Relaxed structures: P6/mmm ThNi2(10-11) on Im-3m W(110)

2 cells of ThNi2(10-11) on 6 of W(110), with [2-1-1-3] along [1-1-1]; the film is strained by +2.8% and −1.7% in the plane and −0.8% along its normal. The learned potential PET-MAD placed the film on the substrate, for up to three pairs of terminations. DFT then relaxed up to 6 Å on each side of the interface, with the rest of the substrate held and the rest of the film rigid, and the same atoms of each slab alone.

The interface (20 Ni, 10 Th and 36 W atoms), relaxed in r2SCAN+rVV10:
66
Lattice="5.4713 0 0 -2.7356 7.7376 0 0 0 38.4" pbc="T T F"
W 0.913 1.292 7.407
W 3.648 1.292 7.407
W 0.001 3.872 7.407
W 2.736 3.872 7.407
W -0.911 6.451 7.407
W 1.825 6.451 7.407
W 0.001 0.001 9.558
W 2.737 0.001 9.558
W -0.911 2.58 9.558
W 1.825 2.58 9.558
W -1.823 5.16 9.558
W 0.913 5.16 9.558
W 0.912 1.29 11.786
W 3.648 1.29 11.786
W 0 3.869 11.786
W 2.736 3.869 11.786
W -0.912 6.448 11.786
W 1.824 6.448 11.786
W 2.738 0.005 14.018
W -0.906 2.584 14.016
W 1.829 2.578 14.017
W -1.82 5.161 14.02
W 0.915 5.16 14.017
W -2.734 7.735 14.016
W 0.01 3.87 16.246
W 1.826 6.455 16.248
W 0.92 1.305 16.255
W 3.653 1.282 16.256
W 2.755 3.879 16.258
W -0.914 6.447 16.259
W 1.861 2.588 18.434
W 2.725 0.011 18.452
W 5.463 0.011 18.464
W -0.879 2.585 18.488
W -1.817 5.16 18.471
W 0.912 5.162 18.465
Ni 0.968 1.414 20.42
Ni 1.829 6.399 20.43
Ni 3.869 1.143 20.475
Ni -0.038 3.863 20.516
Th 2.688 3.616 21.228
Th -0.955 6.668 21.15
Ni 2.724 1.048 22.737
Ni -0.786 4.612 22.952
Th -0.017 1.928 23.216
Th 1.478 6.034 23.504
Ni 2.833 3.194 23.924
Ni -1.237 6.969 23.893
Ni 5.355 0.022 25.483
Ni 1.252 3.891 25.483
Th 2.59 1.124 25.902
Th -1.514 4.993 25.902
Ni -0.183 2.228 26.323
Ni 1.185 6.096 26.323
Ni 3.818 2.915 28.011
Ni -0.285 6.784 28.011
Th 5.191 0.131 28.376
Th 1.088 4 28.376
Ni 2.44 1.236 28.957
Ni -1.663 5.105 28.957
Ni 0.897 1.984 30.573
Ni 2.265 5.852 30.573
Th 3.556 3.077 30.891
Th -0.547 6.946 30.891
Ni 4.713 0.402 31.03
Ni 0.609 4.271 31.03

The strained slab of P6/mmm ThNi2(10-11) alone (20 Ni and 10 Th atoms), relaxed in r2SCAN+rVV10:
30
Lattice="5.4713 0 0 -2.7356 7.7376 0 0 0 24" pbc="T T F"
Ni 0.602 1.746 6.901
Th 3.051 2.993 6.947
Ni 1.967 5.615 6.899
Th -1.053 6.861 6.947
Ni 4.301 0.207 7.301
Ni 0.195 4.075 7.3
Ni 2.698 1.046 8.87
Ni -1.404 4.915 8.873
Th 0.026 2.113 9.476
Th 1.394 5.981 9.475
Ni 2.762 3.207 9.889
Ni -1.342 7.076 9.888
Ni 5.42 0.073 11.577
Ni 1.316 3.942 11.577
Th 2.654 1.175 11.996
Th -1.449 5.044 11.996
Ni -0.118 2.278 12.417
Ni 1.25 6.147 12.417
Ni 3.883 2.965 14.105
Ni -0.221 6.834 14.105
Th 5.256 0.182 14.471
Th 1.152 4.051 14.471
Ni 2.505 1.287 15.052
Ni -1.599 5.155 15.052
Ni 0.961 2.034 16.667
Ni 2.329 5.903 16.667
Th 3.621 3.128 16.985
Th -0.483 6.997 16.985
Ni 4.777 0.453 17.124
Ni 0.674 4.322 17.124
